Relaxed structures: Fm-3m HfN(100) on P63/mmc Ti(10-10)

4 cells of HfN(100) on 3 of Ti(10-10), with [001] along [0001]; the film is strained by +2.7% and −2.6% in the plane and +0.3% along its normal. The learned potential PET-MAD placed the film on the substrate, for up to three pairs of terminations. DFT then relaxed up to 6 Å on each side of the interface, with the rest of the substrate held and the rest of the film rigid, and the same atoms of each slab alone.

The interface (24 Hf, 24 N and 30 Ti atoms), relaxed in r2SCAN+rVV10:
78
Lattice="0 4.6375 0 -8.79 0 0 0 0 38.4" pbc="T T F"
Ti -5.872 3.482 7.045
Ti -2.942 3.482 7.045
Ti -0.012 3.482 7.045
Ti -7.335 1.16 7.846
Ti -4.405 1.16 7.846
Ti -1.475 1.16 7.846
Ti -7.331 3.482 9.434
Ti -4.401 3.482 9.434
Ti -1.471 3.482 9.434
Ti -5.864 1.164 10.25
Ti -2.934 1.164 10.25
Ti -0.004 1.164 10.25
Ti -5.86 3.478 11.94
Ti -2.93 3.478 11.94
Ti 0 3.478 11.94
Ti -7.325 1.159 12.785
Ti -4.395 1.159 12.785
Ti -1.465 1.159 12.785
Ti -7.255 3.484 14.49
Ti -4.478 3.484 14.494
Ti -1.474 3.473 14.627
Ti -8.575 1.18 15.118
Ti -3.157 1.179 15.121
Ti -5.868 1.142 15.566
Ti -1.473 1.099 16.739
Ti -8.665 3.428 16.922
Ti -3.069 3.428 16.927
Ti -5.87 3.429 17.798
Ti -7.702 1.114 17.87
Ti -4.039 1.114 17.871
Hf -1.477 1.117 19.602
Hf -8.103 3.432 19.841
Hf -3.641 3.432 19.843
N -8.079 1.112 20.003
Hf -5.872 1.111 19.977
N -3.665 1.112 20.004
N -5.872 3.431 20.041
N -1.477 3.433 20.099
Hf -8.096 1.113 22.192
N -5.872 1.112 22.213
Hf -3.648 1.113 22.193
N -1.477 1.114 22.165
N -8.069 3.432 22.177
Hf -5.872 3.431 22.208
N -3.676 3.432 22.178
Hf -1.477 3.433 22.23
N -8.07 1.113 24.492
Hf -5.872 1.112 24.49
N -3.675 1.113 24.492
Hf -1.477 1.113 24.498
Hf -8.077 3.431 24.494
N -5.872 3.431 24.486
Hf -3.668 3.431 24.493
N -1.477 3.432 24.511
Hf -8.07 1.113 26.752
N -5.872 1.113 26.752
Hf -3.675 1.113 26.752
N -1.477 1.113 26.752
N -8.07 3.431 26.752
Hf -5.872 3.431 26.752
N -3.675 3.431 26.752
Hf -1.477 3.431 26.752
N -8.069 1.112 29.024
Hf -5.872 1.113 29.004
N -3.674 1.112 29.024
Hf -1.477 1.113 29.004
Hf -8.07 3.432 29.004
N -5.871 3.431 29.024
Hf -3.675 3.432 29.004
N -1.476 3.431 29.024
Hf -8.067 1.112 31.163
Hf -3.672 1.112 31.163
Hf -5.869 3.431 31.163
Hf -1.474 3.431 31.163
N -5.869 1.113 31.368
N -1.474 1.113 31.368
N -8.067 3.431 31.368
N -3.672 3.431 31.368

The strained slab of Fm-3m HfN(100) alone (24 Hf and 24 N atoms), relaxed in r2SCAN+rVV10:
48
Lattice="0 4.6375 0 -8.79 0 0 0 0 25.6" pbc="T T F"
N -8.075 1.117 7.112
N -3.68 1.117 7.112
N -5.878 3.436 7.112
N -1.483 3.436 7.112
Hf -5.878 1.117 7.28
Hf -1.483 1.117 7.28
Hf -8.075 3.436 7.28
Hf -3.68 3.436 7.28
N -5.878 1.117 9.366
N -1.483 1.117 9.366
N -8.075 3.437 9.366
N -3.68 3.437 9.366
Hf -8.075 1.118 9.481
Hf -3.68 1.118 9.482
Hf -5.878 3.436 9.482
Hf -1.483 3.436 9.481
Hf -5.878 1.119 11.618
Hf -1.483 1.119 11.618
Hf -8.075 3.437 11.618
Hf -3.68 3.437 11.618
N -8.075 1.118 11.742
N -3.68 1.118 11.742
N -5.878 3.438 11.742
N -1.483 3.437 11.742
Hf -8.075 1.119 13.924
N -5.878 1.119 13.924
Hf -3.68 1.119 13.924
N -1.483 1.119 13.924
N -8.075 3.437 13.924
Hf -5.878 3.437 13.924
N -3.68 3.437 13.924
Hf -1.483 3.437 13.924
N -8.074 1.118 16.195
Hf -5.878 1.119 16.176
N -3.679 1.118 16.195
Hf -1.483 1.119 16.176
Hf -8.075 3.438 16.176
N -5.877 3.437 16.195
Hf -3.68 3.438 16.176
N -1.482 3.437 16.195
Hf -8.072 1.118 18.334
Hf -3.677 1.118 18.334
Hf -5.875 3.437 18.334
Hf -1.48 3.437 18.334
N -5.875 1.119 18.54
N -1.48 1.119 18.54
N -8.072 3.437 18.54
N -3.677 3.437 18.54
